Relaxed surfaces of ScAs (Fm-3m)

Miller indices refer to the conventional cell with roughly a = 5.5 Å. A slab's termination, or an adsorbate's site, needn't be the most stable one. Unless it was free, the lattice is the bulk crystal's, which may come from another functional.

A (100) slab (4 As and 4 Sc atoms), relaxed in RPBE:
8
Lattice="3.9144 0 0 0 3.9144 0 0 0 23.2036" pbc="T T F"
As 0 0 7.344
Sc 1.957 1.957 7.581
Sc 0 0 10.178
As 1.957 1.957 10.255
As 0 0 12.949
Sc 1.957 1.957 13.025
Sc 0 0 15.622
As 1.957 1.957 15.86

A (100) slab with N added as an adsorbate (16 As, 1 N and 16 Sc atoms), relaxed in RPBE with the first 16 atoms held:
33
Lattice="7.8287 0 0 0 7.8287 0 0 0 23.2036" pbc="T T F"
As 0 0 6.094
As 3.914 0 6.094
As 0 3.914 6.094
As 3.914 3.914 6.094
Sc 1.957 1.957 6.331
Sc 5.872 1.957 6.331
Sc 1.957 5.872 6.331
Sc 5.872 5.872 6.331
Sc 0 0 8.928
Sc 3.914 0 8.928
Sc 0 3.914 8.928
Sc 3.914 3.914 8.928
As 1.957 1.957 9.005
As 5.872 1.957 9.005
As 1.957 5.872 9.005
As 5.872 5.872 9.005
As 0 0.022 11.739
Sc 1.95 1.957 11.722
As 0 3.893 11.739
As 3.908 3.938 11.68
As 3.908 7.805 11.68
Sc 5.844 1.957 11.786
Sc 1.931 5.872 11.791
Sc 5.895 5.872 11.785
Sc 3.955 4.072 14.356
Sc 3.955 7.671 14.356
Sc 0.016 0.101 14.505
As 2.193 1.957 14.541
As 5.636 1.957 14.548
Sc 0.016 3.813 14.505
As 1.927 5.872 14.625
As 5.925 5.872 14.651
N 0.447 1.957 15.329

A (100) slab with N added as an adsorbate (16 As, 1 N and 16 Sc atoms), relaxed in RPBE with the first 16 atoms held:
33
Lattice="7.8287 0 0 0 7.8287 0 0 0 23.2036" pbc="T T F"
As 0 0 6.094
As 3.914 0 6.094
As 0 3.914 6.094
As 3.914 3.914 6.094
Sc 1.957 1.957 6.331
Sc 5.872 1.957 6.331
Sc 1.957 5.872 6.331
Sc 5.872 5.872 6.331
Sc 0 0 8.928
Sc 3.914 0 8.928
Sc 0 3.914 8.928
Sc 3.914 3.914 8.928
As 1.957 1.957 9.005
As 5.872 1.957 9.005
As 1.957 5.872 9.005
As 5.872 5.872 9.005
As 0 0.011 11.724
As 0 3.903 11.724
As 3.914 3.929 11.697
As 3.914 7.814 11.697
Sc 1.961 1.957 11.754
Sc 5.868 1.957 11.754
Sc 1.943 5.872 11.777
Sc 5.886 5.872 11.777
Sc 3.914 4.031 14.372
Sc 3.914 7.713 14.372
Sc 0 0.022 14.461
Sc 0 3.893 14.462
As 2.085 1.958 14.574
As 5.744 1.958 14.574
As 1.949 5.872 14.637
As 5.879 5.872 14.637
N 0 1.957 15.243
